Relaxed surfaces of Co2B (I4/mcm)

Miller indices refer to the conventional cell with roughly a = 5.0 Å, c = 4.2 Å. A slab's termination, or an adsorbate's site, needn't be the most stable one. Unless it was free, the lattice is the bulk crystal's, which may come from another functional.

A (211) slab (10 B and 20 Co atoms, net moment 23.3 μB), relaxed in RPBE:
30
Lattice="4.1319 0 0 -0.7602 6.5464 0 0 0 22.9317" pbc="T T F"
B 1.756 4.183 7.205
Co 0.485 0.771 7.356
Co -0.327 4.574 7.455
Co 2.707 2.342 7.555
B 0.675 2.819 7.665
Co 1.764 6.156 7.809
B 3.509 1.033 9.059
Co 1.618 4.145 9.224
Co 1.486 1.442 9.464
Co -0.356 5.78 9.479
Co 3.67 3.071 9.777
B 1.713 6.147 9.947
B 0.545 4.559 11.017
Co 3.49 1.055 11.143
Co 1.495 2.715 11.48
Co 2.637 4.879 11.452
Co 0.642 6.539 11.788
B 3.587 3.036 11.915
B 2.419 1.448 12.985
Co 0.462 4.523 13.155
Co 0.356 1.815 13.452
Co 2.646 6.152 13.468
Co 2.514 3.449 13.708
B 1.383 0.015 13.873
Co 2.368 1.438 15.123
B 3.457 4.775 15.267
Co 1.425 5.252 15.377
Co 0.327 3.02 15.476
Co 0.275 0.277 15.576
B 2.376 3.411 15.726

A (211) slab with N added as an adsorbate (20 B, 40 Co and 1 N atoms, net moment 46.4 μB), relaxed in RPBE with the first 32 atoms held:
61
Lattice="3.3717 6.5464 0 -4.8921 6.5464 0 0 0 22.9317" pbc="T T F"
B -2.376 4.183 5.955
B 1.756 4.183 5.955
Co -4.407 7.317 6.106
Co -0.275 7.317 6.106
Co -0.327 4.574 6.205
Co -1.087 11.121 6.205
Co -1.425 2.342 6.305
Co -2.185 8.889 6.305
B 0.675 2.819 6.415
B -0.085 9.366 6.415
Co -2.368 6.156 6.559
Co 1.764 6.156 6.559
B -0.623 1.033 7.809
B -1.383 7.58 7.809
Co -2.514 4.145 7.974
Co 1.618 4.145 7.974
Co -0.356 5.78 8.229
Co -3.406 7.988 8.214
Co 0.726 7.988 8.214
Co -1.116 12.326 8.229
Co -0.462 3.071 8.527
Co -1.223 9.617 8.527
B -2.419 6.147 8.697
B 1.713 6.147 8.697
B 0.545 4.559 9.767
B -0.215 11.105 9.767
Co -0.642 1.055 9.893
Co -1.402 7.601 9.893
Co -1.495 4.879 10.202
Co -3.397 9.262 10.23
Co 0.735 9.262 10.23
Co -2.255 11.425 10.202
Co -3.492 6.542 10.537
Co 0.645 6.536 10.534
B -0.545 3.035 10.678
B -1.32 9.583 10.68
B -2.478 7.994 11.727
B 1.669 8.005 11.718
Co 0.48 4.52 11.914
Co -0.303 11.069 11.904
Co 0.361 1.804 12.199
Co 2.655 6.146 12.219
Co -1.485 6.155 12.207
Co -0.412 8.353 12.188
Co -1.624 3.456 12.434
Co -2.371 9.988 12.513
B -3.493 6.574 12.641
B 0.625 6.55 12.609
Co 1.623 7.968 13.832
B -0.672 4.778 13.907
Co -2.494 7.947 13.9
B -1.412 11.307 14.049
Co -2.689 5.25 14.122
Co 1.436 5.281 14.122
Co -0.345 9.566 14.199
Co 0.254 3.016 14.273
Co -4.615 6.788 14.344
Co -0.455 6.812 14.311
B -1.732 3.422 14.456
B -2.382 9.995 14.689
N -3.209 9.012 15.301

A (211) slab with N added as an adsorbate (20 B, 40 Co and 1 N atoms, net moment 44.3 μB), relaxed in RPBE with the first 32 atoms held:
61
Lattice="3.3717 6.5464 0 -4.8921 6.5464 0 0 0 22.9317" pbc="T T F"
B -2.376 4.183 5.955
B 1.756 4.183 5.955
Co -4.407 7.317 6.106
Co -0.275 7.317 6.106
Co -0.327 4.574 6.205
Co -1.087 11.121 6.205
Co -1.425 2.342 6.305
Co -2.185 8.889 6.305
B 0.675 2.819 6.415
B -0.085 9.366 6.415
Co -2.368 6.156 6.559
Co 1.764 6.156 6.559
B -0.623 1.033 7.809
B -1.383 7.58 7.809
Co -2.514 4.145 7.974
Co 1.618 4.145 7.974
Co -0.356 5.78 8.229
Co -3.406 7.988 8.214
Co 0.726 7.988 8.214
Co -1.116 12.326 8.229
Co -0.462 3.071 8.527
Co -1.223 9.617 8.527
B -2.419 6.147 8.697
B 1.713 6.147 8.697
B 0.545 4.559 9.767
B -0.215 11.105 9.767
Co -0.642 1.055 9.893
Co -1.402 7.601 9.893
Co -1.495 4.879 10.202
Co -3.397 9.262 10.23
Co 0.735 9.262 10.23
Co -2.255 11.425 10.202
Co -3.486 6.542 10.527
Co 0.638 6.548 10.543
B -0.55 3.022 10.681
B -1.287 9.604 10.661
B 1.675 8.009 11.735
B -2.483 7.987 11.75
Co 0.457 4.526 11.899
Co -0.286 11.085 11.91
Co 0.376 1.818 12.221
Co -1.502 6.162 12.22
Co 2.654 6.168 12.201
Co -0.414 8.362 12.209
Co -2.38 10.007 12.418
Co -1.625 3.456 12.46
B -3.538 6.553 12.598
B 0.628 6.573 12.631
B -1.407 11.364 13.837
B -0.643 4.795 13.921
Co 1.636 7.988 13.868
Co -2.5 8.054 13.962
Co 1.456 5.283 14.106
Co 0.341 3.077 14.215
Co -0.4 9.61 14.194
Co -2.612 5.301 14.26
Co -4.554 6.776 14.393
Co -0.451 6.832 14.354
B -2.469 10.025 14.44
B -1.715 3.421 14.469
N -2.934 6.81 15.173

A (211) slab with O added as an adsorbate (20 B, 40 Co and 1 O atoms, net moment 47 μB), relaxed in RPBE with the first 32 atoms held:
61
Lattice="3.3717 6.5464 0 -4.8921 6.5464 0 0 0 22.9317" pbc="T T F"
B -2.376 4.183 5.955
B 1.756 4.183 5.955
Co -4.407 7.317 6.106
Co -0.275 7.317 6.106
Co -0.327 4.574 6.205
Co -1.087 11.121 6.205
Co -1.425 2.342 6.305
Co -2.185 8.889 6.305
B 0.675 2.819 6.415
B -0.085 9.366 6.415
Co -2.368 6.156 6.559
Co 1.764 6.156 6.559
B -0.623 1.033 7.809
B -1.383 7.58 7.809
Co -2.514 4.145 7.974
Co 1.618 4.145 7.974
Co -0.356 5.78 8.229
Co -3.406 7.988 8.214
Co 0.726 7.988 8.214
Co -1.116 12.326 8.229
Co -0.462 3.071 8.527
Co -1.223 9.617 8.527
B -2.419 6.147 8.697
B 1.713 6.147 8.697
B 0.545 4.559 9.767
B -0.215 11.105 9.767
Co -0.642 1.055 9.893
Co -1.402 7.601 9.893
Co -1.495 4.879 10.202
Co -3.397 9.262 10.23
Co 0.735 9.262 10.23
Co -2.255 11.425 10.202
Co -3.49 6.542 10.537
Co 0.641 6.537 10.528
B -0.539 3.039 10.667
B -1.322 9.583 10.683
B -2.477 7.993 11.736
B 1.662 7.997 11.721
Co 0.481 4.523 11.91
Co -0.302 11.065 11.904
Co 0.364 1.822 12.221
Co -1.484 6.153 12.21
Co 2.652 6.156 12.199
Co -0.412 8.355 12.184
Co -1.611 3.447 12.44
Co -2.376 9.986 12.531
B -3.502 6.558 12.625
B 0.626 6.562 12.6
Co 1.617 7.973 13.846
B -0.678 4.792 13.912
Co -2.521 7.917 13.887
B -1.415 11.3 14.025
Co -2.691 5.244 14.127
Co 1.437 5.283 14.103
Co -0.36 9.562 14.185
Co 0.257 3.052 14.281
Co -4.638 6.766 14.318
Co -0.462 6.823 14.311
B -1.736 3.418 14.464
B -2.41 9.998 14.677
O -3.093 9.141 15.488
